Relaxed structures: amorphous SiO2/HfO2 with an oxide layer of 75% Ti and 25% U

Each slab has the added oxide between SiO2 below and HfO2 above. Learned potentials melted, quenched and relaxed it. DFT then relaxed only its middle, for up to 12 steps.

A slab (Hf24O114Si24Ti6U2), relaxed in r2SCAN:
170
Lattice="10.5 0 0 0 10.5 0 0 0 29" pbc="T T F"
O 1.267 0.123 5.079
O 0.49 7.967 5.184
O 6.557 0.323 5.274
O 2.345 2.781 5.251
O 9.202 10.196 5.32
O 3.813 0.568 5.391
O 9.549 5.747 5.572
Si 2.338 1.19 5.709
O 1.743 5.409 5.737
O 5.148 8.707 5.68
Si 0.176 9.542 5.652
O 7.135 4.186 5.897
Si 5.132 10.328 5.937
O 4.388 4.452 5.965
Si 0.481 6.482 5.97
O 7.004 6.656 5.993
Si 2.765 4.144 6.107
Si 7.849 10.387 6.205
Si 8.097 5.47 6.273
Si 6.256 7.944 6.612
Si 5.749 4.013 6.788
O 7.51 8.94 6.876
O 1.971 1.234 7.293
O 5.652 2.505 7.342
O 0.181 9.492 7.266
O 7.8 0.941 7.466
O 0.517 6.892 7.544
O 5.297 0.058 7.562
O 2.685 3.723 7.677
O 8.501 5.274 7.848
O 5.387 7.601 7.942
Si 6.307 1.23 8.114
O 5.978 4.854 8.178
Si 0.326 8.301 8.334
Si 2.272 2.344 8.422
O 0.762 2.447 9.01
Si 7.318 5.268 8.977
O 9.5 8.333 9.3
Si 5.877 7.734 9.449
O 1.596 8.374 9.36
O 6.598 1.583 9.647
O 7.131 6.734 9.605
O 3.251 2.128 9.732
O 6.438 9.204 9.844
O 7.455 4.314 10.26
Si 0.233 2.596 10.515
O 4.697 7.364 10.487
O 9.221 2.022 10.553
O 0.279 4.171 10.805
Si 7.677 1.681 10.858
Si 9.413 7.946 10.888
Si 1.634 8.116 10.971
O 9.641 6.368 11.05
Si 2.923 2.356 11.356
O 1.701 6.495 11.384
Si 6.918 9.374 11.398
O 1.347 1.882 11.493
O 7.678 0.256 11.588
O 0.224 8.663 11.576
O 2.905 8.899 11.581
Si 0.377 5.518 11.653
O 8.063 8.281 11.689
O 2.959 3.927 11.806
Si 6.956 4.232 11.814
Si 4.322 8.157 11.873
O 7.037 2.622 12.018
O 5.512 4.795 12.223
O 3.994 1.579 12.303
O 5.565 9.121 12.256
O 8.044 4.913 12.761
Ti 3.829 5.214 12.799
O 4.044 7.064 13.004
O 0.227 5.146 13.226
O 6.191 0.743 13.821
Si 4.609 1.139 13.777
O 9.312 2.503 13.751
Ti 9.232 4.322 13.956
O 8.868 10.06 13.985
O 3.659 10.332 14.162
Ti 7.868 1.423 14.32
O 3.497 5.179 14.552
O 4.507 2.306 14.906
O 7.199 2.899 15.041
O 0.913 8.486 15.129
O 8.648 5.375 15.347
O 5.938 7.088 15.268
U 2.286 9.76 15.644
O 0.471 0.323 15.749
Ti 4.371 6.401 15.692
U 9.424 9.464 15.689
O 5.455 4.924 16.133
O 8.209 0.668 16.157
Ti 7.191 5.982 16.221
Hf 5.731 2.991 16.335
O 3.34 7.912 16.327
O 8.325 7.839 16.361
O 3.107 0.756 16.48
O 7.39 4.294 17.295
O 6.602 1.967 17.948
O 9.598 9.568 17.862
O 4.274 2.784 18.021
O 4.21 6.092 17.985
O 6.788 6.623 18.028
O 1.76 9.549 18.01
Hf 8.26 0.848 18.348
O 1.776 2.688 18.322
O 9.298 2.694 18.332
O 1.739 6.088 18.256
O 9.331 6.03 18.362
O 7.089 9.613 18.357
O 4.216 9.672 18.361
Hf 3.126 0.965 18.524
Hf 3.127 7.852 18.457
Hf 8.309 7.921 18.515
Hf 3.015 4.417 18.61
Ti 8.515 4.374 18.684
Hf 0.365 2.569 19.744
Hf 5.728 2.616 19.703
Hf 5.696 6.158 19.665
Hf 0.518 9.604 19.665
O 9.821 0.753 19.784
Hf 0.41 6.133 19.753
Hf 5.675 9.649 19.755
O 4.592 4.412 19.927
O 4.58 7.804 19.922
O 9.845 7.955 19.895
O 4.563 1.006 19.983
O 7.158 4.355 20.049
O 1.845 0.797 20.137
O 9.924 4.349 20.098
O 1.875 7.928 20.139
O 7.134 0.965 20.179
O 1.899 4.425 20.238
O 7.106 7.828 20.216
O 0.739 2.63 21.837
O 5.985 2.636 21.842
O 0.73 6.134 21.84
O 5.982 6.13 21.827
O 0.732 9.625 21.842
O 5.985 9.626 21.835
O 3.263 2.628 22.035
O 8.511 2.633 22.03
O 3.256 6.13 22.029
O 8.509 6.133 22.039
O 3.26 9.628 22.03
O 8.51 9.634 22.043
Hf 2.147 0.879 22.321
Hf 7.398 0.883 22.326
Hf 2.146 4.379 22.32
Hf 7.395 4.383 22.32
Hf 2.142 7.88 22.324
Hf 7.397 7.882 22.32
Hf 4.731 2.63 23.425
Hf 9.982 2.632 23.419
Hf 4.733 6.129 23.412
Hf 9.98 6.131 23.428
Hf 4.731 9.627 23.418
Hf 9.983 9.631 23.429
O 0.776 0.881 23.792
O 3.585 0.878 23.848
O 6.024 0.879 23.793
O 0.775 4.383 23.792
O 3.584 4.381 23.846
O 6.025 4.386 23.793
O 8.833 4.38 23.849
O 0.774 7.882 23.802
O 3.584 7.879 23.845
O 6.024 7.876 23.788
O 8.836 0.888 23.854
O 8.832 7.882 23.854

A slab (Hf24O114Si24Ti6U2), relaxed in r2SCAN:
170
Lattice="10.5 0 0 0 10.5 0 0 0 30" pbc="T T F"
O 7.506 3.908 5.414
O 5.923 6.235 5.604
O 10.264 2.8 5.691
Si 8.931 3.667 6.2
O 4.933 3.802 6.247
Si 6.281 4.722 6.175
O 3.517 6.931 6.232
O 5.306 8.948 6.245
O 1.143 0.468 6.321
O 2.437 2.69 6.328
O 4.754 1.205 6.539
O 9.44 5.187 6.51
Si 5.055 7.336 6.469
Si 0.943 2.064 6.607
O 1.452 8.335 6.728
Si 3.985 2.627 6.876
O 1.377 5.684 7.052
Si 2.263 7.018 7.236
Si 4.836 10.209 7.204
Si 1.723 9.815 7.306
O 8.547 2.899 7.583
O 3.308 9.922 7.631
O 6.855 5.044 7.664
Si 10.419 5.594 7.731
O 5.298 7.05 8.056
O 0.447 2.175 8.176
O 3.798 2.827 8.48
O 10.167 6.987 8.508
O 5.816 10.239 8.51
Si 6.586 6.3 8.649
O 7.691 7.498 8.714
O 1.031 9.946 8.728
Si 9.658 3 8.761
O 2.628 7.058 8.816
O 10.247 4.505 8.913
Si 9.09 7.584 9.565
O 4.451 8.553 10.025
Si 5.022 10.054 9.975
Si 3.796 3.033 10.061
O 9.653 9.005 10.122
O 9.324 2.489 10.247
O 3.794 4.633 10.16
O 6.128 5.886 10.153
Si 3.098 7.711 10.219
Si 0.686 9.522 10.217
O 3.618 0.341 10.352
O 2.446 2.515 10.798
O 5.134 2.508 10.807
O 1.753 8.405 10.806
O 8.941 6.724 10.895
Si 4.793 5.529 11.004
O 6.177 10.413 11.024
O 0.954 0.327 11.109
Si 2.433 0.978 11.322
O 3.684 6.71 11.42
Si 9.146 2.88 11.827
Ti 6.148 1.484 11.944
O 9.064 4.473 11.974
O 7.748 2.216 12.251
O 5.337 4.809 12.34
Si 8.958 6.024 12.334
O 2.764 0.831 12.873
O 10.266 2.425 12.904
O 7.517 6.294 13.071
O 6.395 8.875 13.271
O 10.068 6.575 13.36
O 5.527 1.039 13.535
Si 6.2 5.462 13.537
O 3.489 8.873 13.769
O 5.212 6.647 14.065
U 3.114 7.099 14.141
Hf 3.871 0.587 14.466
Si 10.184 2.425 14.548
O 2.71 5.286 14.546
O 8.771 8.736 14.506
O 6.682 4.378 14.601
O 9.601 0.991 15.017
O 3.879 2.536 14.964
Ti 10.067 7.545 14.997
O 1.406 7.759 14.966
U 6.744 8.58 14.981
O 1.171 2.833 15.104
O 9.195 3.612 15.129
O 5.1 9.83 15.615
Ti 2.757 3.595 15.684
Ti 8.007 4.751 15.859
O 9.375 6.225 16.103
O 6.712 6.419 16.216
O 4.017 7.383 16.235
O 2.894 0.307 16.436
Hf 9.242 0.052 16.735
O 7.365 9.164 16.744
O 4.043 4.626 16.825
O 10.114 8.636 16.758
Ti 5.191 6.189 17.147
O 7.675 1.325 17.206
O 0.35 1.058 17.308
O 7.298 3.945 17.319
Hf 4.165 9.168 17.342
Si 1.933 1.166 17.449
O 2.566 2.69 17.454
Si 7.152 2.532 18.106
Hf 9.858 7.099 18.104
O 2.45 8.807 18.111
O 5.401 7.726 18.318
O 9.611 5.157 18.61
Ti 3.76 3.983 18.669
O 5.667 2.424 18.789
O 8.179 7.499 18.778
O 5.197 10.236 18.812
O 2.296 4.947 18.887
O 5.176 5.247 18.852
O 8.862 10.187 18.93
O 2.11 0.672 19.009
Hf 7.021 9.084 19.12
O 8.161 2.63 19.454
O 0.695 7.589 19.672
Hf 2.023 9.164 19.944
O 3.546 2.621 20.18
Hf 9.033 4.402 20.236
Hf 5.107 1.107 20.288
Hf 9.065 0.972 20.397
O 10.454 2.56 20.467
Hf 1.968 6.117 20.483
Hf 5.476 6.468 20.502
O 3.289 7.719 20.477
O 7.056 0.327 20.746
Hf 1.783 1.778 20.677
O 6.483 8.138 20.705
O 7.178 5.176 20.886
O 0.402 10.486 20.925
O 3.456 0.056 20.995
O 0.241 5.13 21.045
O 3.755 5.24 21.037
O 1.898 1.195 22.621
O 5.399 1.199 22.621
O 8.899 1.194 22.622
O 1.897 6.443 22.605
O 5.395 6.447 22.604
O 8.901 6.443 22.608
O 1.898 3.913 22.806
O 5.4 3.918 22.808
O 8.902 3.913 22.804
O 1.898 9.168 22.812
O 5.4 9.172 22.816
O 8.898 9.168 22.812
Hf 0.151 5.03 23.087
Hf 3.648 5.029 23.086
Hf 7.152 5.029 23.084
Hf 0.148 10.282 23.104
Hf 3.648 10.282 23.103
Hf 7.15 10.283 23.105
Hf 1.899 2.445 24.203
Hf 5.4 2.447 24.203
Hf 8.901 2.447 24.203
Hf 1.897 7.689 24.194
Hf 5.398 7.69 24.194
Hf 8.898 7.691 24.195
O 0.152 1.148 24.58
O 3.65 1.148 24.579
O 7.15 1.15 24.58
O 0.149 3.592 24.622
O 3.648 3.591 24.619
O 7.152 3.592 24.618
O 0.152 6.394 24.564
O 3.647 6.392 24.562
O 7.147 6.395 24.558
O 0.146 8.835 24.625
O 3.647 8.834 24.623
O 7.149 8.835 24.627

A slab (Hf24O114Si24Ti6U2), relaxed in r2SCAN:
170
Lattice="10.5 0 0 0 10.5 0 0 0 29" pbc="T T F"
O 0.204 5.249 5.138
O 2.096 7.242 5.271
O 9.776 2.42 5.392
O 7.091 1.838 5.538
O 10 7.893 5.493
O 7.37 8.236 5.476
O 4.869 7.239 5.607
O 8.949 10.359 5.602
Si 0.604 6.722 5.758
Si 8.625 1.405 6.024
Si 10.411 3.842 5.974
O 4.255 3.054 6.143
Si 3.409 7.758 6.116
Si 8.78 8.806 6.074
O 3.461 9.398 6.14
Si 6.324 7.329 6.329
Si 5.748 2.313 6.426
O 7.015 5.874 6.518
O 1.421 3.504 6.557
O 5.224 0.851 6.947
O 9.135 4.276 6.887
O 2.651 1.291 7.134
Si 2.862 2.906 7.064
Si 3.783 0.12 7.171
O 6.499 3.457 7.298
Si 7.624 4.631 7.342
O 0.657 6.54 7.375
O 3.221 7.095 7.594
O 8.755 1.414 7.667
O 8.639 8.682 7.723
O 6.136 8.044 7.792
Si 1.826 6.92 8.417
O 3.176 3.6 8.523
O 3.758 9.966 8.632
Si 7.291 8.768 8.682
O 7.843 4.937 8.905
O 7.026 10.352 8.93
Si 8.151 1.039 9.128
O 1.602 8.366 9.126
O 2.148 5.83 9.544
O 7.236 2.281 9.617
Si 2.563 9.569 9.68
Si 2.278 4.238 9.763
Si 7.364 3.831 10.027
O 7.699 8.007 10.046
O 1.521 0.264 10.068
O 0.677 3.892 10.051
O 9.382 0.752 10.17
O 5.917 4.358 10.531
O 9.592 6.111 10.553
O 3.439 9.158 10.949
O 3.144 3.829 11.04
Si 10.044 4.607 11.003
O 4.707 6.856 10.989
Si 0.242 0.476 11.065
O 8.62 3.774 11.075
Si 8.353 7.017 11.148
Si 5.639 5.636 11.517
O 7.139 6.152 11.786
Si 4.08 8.056 11.913
O 0.054 9.636 11.956
O 0.629 1.649 12.156
O 8.944 7.705 12.45
Si 3.906 3.677 12.451
O 4.927 2.419 12.579
O 10.398 4.544 12.582
O 4.755 5.033 12.746
O 5.362 8.678 12.727
O 2.894 7.674 12.953
Si 9.735 8.892 13.152
O 2.714 3.434 13.532
O 7.115 3.975 13.605
O 2.573 0.002 13.653
O 8.499 1.969 13.703
Ti 9.059 3.865 13.675
O 8.658 9.838 13.866
U 1.544 1.856 14.082
U 6.392 2.243 14.124
O 0.339 8.263 14.223
O 5.842 0.252 14.32
Ti 2.329 8.859 14.277
Si 5.516 9.159 14.269
O 0.336 0.576 14.95
O 10.418 3.193 14.982
O 8.916 5.13 14.982
O 4.113 8.7 15.013
O 6.468 8.324 15.268
Hf 8.948 0.513 15.431
O 5.024 3.174 15.374
O 2.301 2.068 15.87
O 7.463 1.938 15.959
O 1.77 8.888 16.129
Ti 10.098 4.549 16.223
O 0.691 6.041 16.18
Ti 0.189 7.91 16.243
Ti 5.128 7.397 16.331
O 9.253 9.12 16.296
O 6.198 5.773 16.386
O 3.75 5.952 16.378
Ti 4.965 4.373 16.724
O 8.963 0.635 17.62
O 8.887 4.108 17.62
O 4.134 8.31 17.573
O 0.921 3.923 17.713
O 9.032 7.17 17.741
O 6.498 0.243 17.819
O 3.49 3.838 17.833
O 1.117 0.44 17.877
Hf 2.256 2.202 17.941
O 6.346 3.839 17.88
Hf 2.321 5.637 17.889
O 6.461 7.617 17.857
O 1.187 7.611 18.034
Hf 7.851 9.157 17.966
Hf 7.507 2.133 18.146
Hf 7.465 5.702 18.175
O 3.631 0.805 18.307
Hf 2.47 9.382 18.3
O 3.597 6.245 19.19
Hf 10.278 0.496 19.384
O 9.175 9.204 19.432
Hf 5.239 0.284 19.454
O 9.082 2.252 19.521
Hf 10.193 3.982 19.457
Hf 10.229 7.329 19.47
Hf 5.03 7.532 19.476
O 1.073 5.64 19.738
O 9.03 5.626 19.7
O 6.392 1.929 19.806
O 1.196 2.252 19.77
O 6.42 5.968 19.81
O 3.843 9.232 19.827
O 6.5 9.189 19.858
O 1.146 9.311 19.889
O 5.242 0.463 21.533
O 10.493 0.464 21.532
O 5.242 3.963 21.535
O 10.492 3.962 21.53
O 5.242 7.462 21.531
O 10.491 7.469 21.531
O 2.521 0.467 21.727
O 7.771 0.461 21.732
O 2.521 3.966 21.728
O 7.769 3.96 21.728
O 2.52 7.468 21.724
O 7.77 7.464 21.73
Hf 1.406 2.216 22.015
Hf 6.655 2.21 22.018
Hf 1.406 5.718 22.012
Hf 6.656 5.712 22.017
Hf 1.403 9.218 22.013
Hf 6.655 9.213 22.018
Hf 3.989 0.464 23.118
Hf 9.243 0.462 23.12
Hf 3.992 3.965 23.12
Hf 9.243 3.962 23.115
Hf 3.99 7.466 23.115
Hf 9.242 7.465 23.118
O 0.037 2.216 23.488
O 2.844 2.217 23.544
O 5.287 2.213 23.492
O 8.096 2.213 23.545
O 0.039 5.717 23.485
O 2.846 5.718 23.539
O 5.288 5.717 23.491
O 8.098 5.712 23.54
O 0.034 9.218 23.487
O 2.839 9.217 23.543
O 5.28 9.213 23.485
O 8.091 9.213 23.551

A slab (Hf24O114Si24Ti6U2), relaxed in r2SCAN:
170
Lattice="10.5 0 0 0 10.5 0 0 0 29" pbc="T T F"
O 7.592 0.254 5.182
O 5.003 0.852 5.172
O 8.409 8.034 5.187
O 10.147 10.115 5.408
O 2.281 0.068 5.458
O 4.732 4.597 5.622
O 7.334 5.437 5.559
O 6.743 2.852 5.727
Si 8.635 9.6 5.709
Si 6.46 1.243 5.842
O 3.147 2.494 5.925
O 2.041 4.934 5.895
Si 3.574 0.929 5.97
O 9.927 5.965 5.992
Si 8.407 6.592 6.017
Si 6.264 4.363 6.177
Si 3.355 4.049 6.31
Si 0.918 10.482 6.356
Si 0.693 5.272 6.763
O 0.814 1.424 7.079
O 8.428 9.501 7.318
O 3.861 0.274 7.446
O 6.341 0.931 7.434
O 0.218 3.897 7.428
O 7.872 6.981 7.509
O 5.873 8.886 7.625
O 0.94 9.397 7.56
O 6.105 4.55 7.809
O 3.555 4.084 7.936
O 1.153 6.205 7.991
Si 7.405 8.448 8.014
Si 5.293 10.36 8.087
Si 0.314 2.493 8.169
O 9.287 2.164 8.562
Si 4.897 4.13 8.849
Si 0.49 9.426 9.128
O 1.248 2.601 9.496
Si 0.993 6.637 9.509
O 0.061 7.94 9.539
O 9.732 10.345 9.534
O 7.585 8.412 9.608
O 5.256 2.758 9.657
O 5.172 10.395 9.693
Si 9.072 1.271 9.893
O 4.617 5.282 9.955
O 2.479 6.941 9.974
O 1.773 9.849 10.026
O 7.512 1.362 10.2
O 4.794 7.874 10.242
O 0.307 5.608 10.53
Si 3.909 6.578 10.587
Si 6.422 2.431 10.763
Si 5.014 9.327 10.902
Si 0.976 2.374 11.093
O 7.031 3.902 11.052
O 9.941 1.826 11.165
Si 7.556 8.106 11.193
O 7.281 6.526 11.503
Si 2.184 10.241 11.539
O 2.099 1.356 11.634
O 6.381 9.127 11.759
O 3.729 9.767 11.815
O 8.946 8.553 11.884
O 1.079 3.694 12.03
Si 0.158 5.03 12.02
O 5.984 1.699 12.147
Si 7.529 5.029 12.104
O 3.653 6.438 12.17
O 9.112 4.728 12.257
O 1.188 9.621 12.674
O 0.572 6.01 13.278
Ti 9.945 9.069 13.33
O 6.882 4.773 13.557
Ti 6.221 1.395 13.936
O 5.716 7.386 13.921
O 9.118 10.48 13.896
Hf 3.88 6.931 14.02
O 9.028 7.393 14.3
O 1.966 1.514 14.401
O 4.69 2.342 14.392
Si 10.118 6.197 14.615
O 3.42 5.101 14.748
O 3.08 8.686 14.689
O 6.648 10.336 14.806
O 7.539 2.22 14.864
O 9.392 4.83 15.149
O 0.389 8.918 15.076
Hf 7.008 7.974 15.281
U 2.003 10.292 15.28
U 3.208 3.181 15.427
Hf 7.26 4.404 15.481
Ti 8.384 0.499 15.647
O 1.48 3.749 16.018
O 0.535 6.494 15.951
O 10.305 0.879 16.116
O 7.154 6.252 16.158
O 3.483 1.074 16.334
O 5.37 4.072 16.281
O 8.439 9.132 16.385
O 5.427 8.342 16.458
Hf 10.342 8.263 17.041
O 1.464 9.641 17.145
Hf 10.24 4.726 17.172
O 8.312 3.907 17.259
O 8.209 1.217 17.387
O 3.333 3.045 17.763
O 9.393 6.52 17.813
Ti 10.109 1.079 17.929
O 4.124 6.399 17.994
O 3.741 9.752 17.966
Ti 4.989 8.303 18.136
Ti 4.628 1.019 18.167
O 0.023 2.907 18.236
Hf 4.906 4.437 18.186
O 9.79 9.772 18.411
O 5.856 2.486 18.535
O 6.019 10.331 18.533
O 1.291 4.947 18.597
O 1.218 7.861 18.767
O 6.612 7.907 18.917
Hf 7.791 2.996 19.034
O 1.222 1.006 19.105
Hf 1.942 2.981 19.22
O 6.541 4.864 19.16
Hf 2.17 9.67 19.178
Hf 7.874 9.773 19.225
Hf 2.514 6.395 19.271
Hf 7.965 6.354 19.258
O 3.655 1.168 19.687
O 8.702 1.193 19.747
O 3.516 4.541 19.785
O 8.967 4.591 19.771
O 3.604 8.15 19.795
O 8.849 8.089 19.874
O 2.407 2.868 21.374
O 7.656 2.871 21.385
O 2.404 6.372 21.378
O 7.651 6.374 21.391
O 2.402 9.863 21.374
O 7.65 9.867 21.387
O 4.936 2.867 21.575
O 10.183 2.869 21.579
O 4.934 6.367 21.572
O 10.18 6.369 21.579
O 4.931 9.865 21.58
O 10.179 9.864 21.583
Hf 3.822 1.116 21.857
Hf 9.07 1.117 21.869
Hf 3.82 4.617 21.857
Hf 9.068 4.617 21.872
Hf 3.817 8.115 21.86
Hf 9.064 8.117 21.873
Hf 1.16 2.865 22.962
Hf 6.405 2.866 22.969
Hf 1.155 6.366 22.965
Hf 6.4 6.366 22.972
Hf 1.159 9.863 22.964
Hf 6.404 9.865 22.972
O 2.453 1.113 23.328
O 7.7 1.118 23.34
O 2.454 4.612 23.331
O 7.7 4.614 23.346
O 2.454 8.118 23.338
O 0.013 1.117 23.391
O 5.258 1.117 23.391
O 0.012 4.619 23.393
O 5.257 4.619 23.388
O 0.011 8.114 23.395
O 5.257 8.113 23.391
O 7.7 8.121 23.352

A slab (Hf24O114Si24Ti6U2), relaxed in r2SCAN:
170
Lattice="10.5 0 0 0 10.5 0 0 0 30" pbc="T T F"
O 1.678 7.81 5.458
O 2.26 10.498 5.691
O 1.025 2.388 5.901
O 9.948 6.637 5.923
O 1.518 5.007 5.956
O 4.038 8.484 6.11
O 7.526 5.428 6.229
Si 1.042 6.544 6.24
Si 2.509 8.99 6.216
Si 2.102 1.363 6.566
O 3.497 2.172 6.556
O 5.747 3.474 6.631
O 9.637 4.157 6.649
O 5.216 6.1 6.591
O 5.687 0.768 6.716
Si 0.705 3.779 6.676
Si 9.001 5.64 6.778
Si 6.244 4.941 7.077
Si 4.938 7.596 7.119
Si 4.978 2.168 7.171
O 6.199 8.6 7.391
O 1.365 6.654 7.839
O 2.074 9.091 7.769
Si 6.011 10.142 7.857
O 1.629 1.094 8.115
O 0.963 3.523 8.278
O 8.922 6.267 8.27
O 7.383 0.137 8.525
O 4.189 7.248 8.487
O 9.574 1.588 8.574
O 6.573 4.87 8.684
O 4.911 2.234 8.814
Si 1.471 7.997 8.764
Si 0.591 2.062 8.918
O 4.709 10.22 8.883
O 10.448 8.305 9.191
Si 8.236 1.189 9.393
Si 6.072 3.394 9.428
O 7.428 2.572 9.48
Si 9.276 7.213 9.53
Si 3.742 7.106 10.015
O 8.082 8.221 9.964
O 2.235 7.673 10.124
O 0.905 2.076 10.508
O 3.779 5.582 10.501
Si 4.896 9.762 10.488
O 9.547 6.232 10.797
O 4.606 8.194 10.803
O 8.522 0.771 10.895
O 5.69 3.854 10.909
O 6.414 9.809 11.091
Si 7.459 8.598 11.395
O 4.052 0.198 11.487
Si 4.455 4.617 11.618
O 9.474 3.371 11.691
Si 0.26 2.407 11.963
O 6.977 7.265 12.092
O 3.538 3.442 12.186
Ti 9.166 5.089 12.182
Si 8.822 0.479 12.425
O 8.553 9.34 12.508
O 10.325 0.972 12.643
O 4.865 5.578 12.835
Si 4.143 0.217 13.118
O 1.103 3.175 13.086
O 7.657 4.968 13.175
O 10.306 5.546 13.513
O 2.858 1.043 13.633
O 5.433 1.104 13.616
Ti 6.379 6.191 13.565
O 7.974 1.079 13.689
Ti 2.778 2.844 13.706
O 4.201 9.221 13.732
O 6.799 8.161 14.35
Si 6.65 1.365 14.638
U 8.284 8.958 15.004
Si 10.042 5.531 15.106
O 3.65 3.464 15.166
O 5.994 5.954 15.326
Ti 3.577 8.544 15.347
O 9.374 6.985 15.444
O 6.515 2.688 15.563
O 6.823 0.123 15.724
O 1.038 2.009 15.691
O 9.244 4.234 15.688
O 2.96 6.875 15.727
O 2.196 9.528 15.701
O 9.685 9.747 15.747
O 0.981 5.287 15.931
O 4.275 0.77 16.343
O 4.924 8.548 16.662
Hf 4.532 2.871 16.831
Si 1.849 6.425 16.826
O 7.534 8.335 16.94
Hf 2.269 0.536 17.004
U 0.433 3.076 17.099
Hf 7.672 3.848 17.1
Hf 6.12 6.752 17.148
Ti 5.647 10.306 17.231
O 7.932 5.888 17.346
O 0.761 7.516 17.264
O 8.986 2.286 17.445
O 2.743 2.573 17.618
O 5.628 4.439 17.647
Hf 9.333 7.491 17.719
O 0.599 1.027 18.052
O 5.881 1.508 18.056
O 2.558 5.868 18.177
O 10.444 4.457 18.264
O 2.939 10.002 18.463
O 9.393 9.238 18.87
O 5.989 9.687 18.958
O 7.768 3.873 19.076
O 5.909 6.724 19.173
Hf 9.634 0.952 19.485
O 9.474 6.642 19.468
Ti 5.89 1.142 19.988
O 10.084 2.681 20.11
Hf 6.024 4.693 20.057
O 5.368 2.802 20.165
Hf 9.46 4.58 20.244
Hf 2.493 6.304 20.15
O 1.246 7.972 20.314
Hf 2.509 9.58 20.322
O 3.78 7.985 20.42
Hf 5.848 8.368 20.45
O 7.681 0.8 20.513
Hf 9.666 8.342 20.624
O 0.541 0.012 20.697
O 4.366 0.189 20.782
O 0.803 5.397 20.832
O 4.203 5.415 20.785
O 7.69 5.373 20.944
O 7.717 8.167 20.902
O 2.474 9.455 22.441
O 5.971 9.457 22.442
O 9.474 9.46 22.44
O 2.472 4.205 22.452
O 5.975 4.205 22.453
O 9.475 4.206 22.455
O 2.473 1.481 22.636
O 5.973 1.481 22.639
O 9.473 1.486 22.637
O 2.474 6.729 22.647
O 5.975 6.729 22.645
O 9.474 6.732 22.635
Hf 0.723 0.366 22.923
Hf 4.222 0.365 22.922
Hf 7.724 0.368 22.922
Hf 0.723 5.614 22.936
Hf 4.224 5.615 22.937
Hf 7.724 5.614 22.937
Hf 2.474 2.947 24.032
Hf 5.974 2.947 24.034
Hf 9.474 2.948 24.035
Hf 2.474 8.203 24.028
Hf 5.975 8.204 24.028
Hf 9.474 8.202 24.022
O 0.725 4.24 24.408
O 4.222 4.24 24.406
O 7.723 4.24 24.41
O 0.722 9.493 24.394
O 4.222 9.494 24.395
O 7.72 9.493 24.391
O 0.723 1.798 24.454
O 4.222 1.798 24.452
O 7.723 1.798 24.456
O 0.719 7.053 24.457
O 4.224 7.053 24.46
O 7.727 7.054 24.457
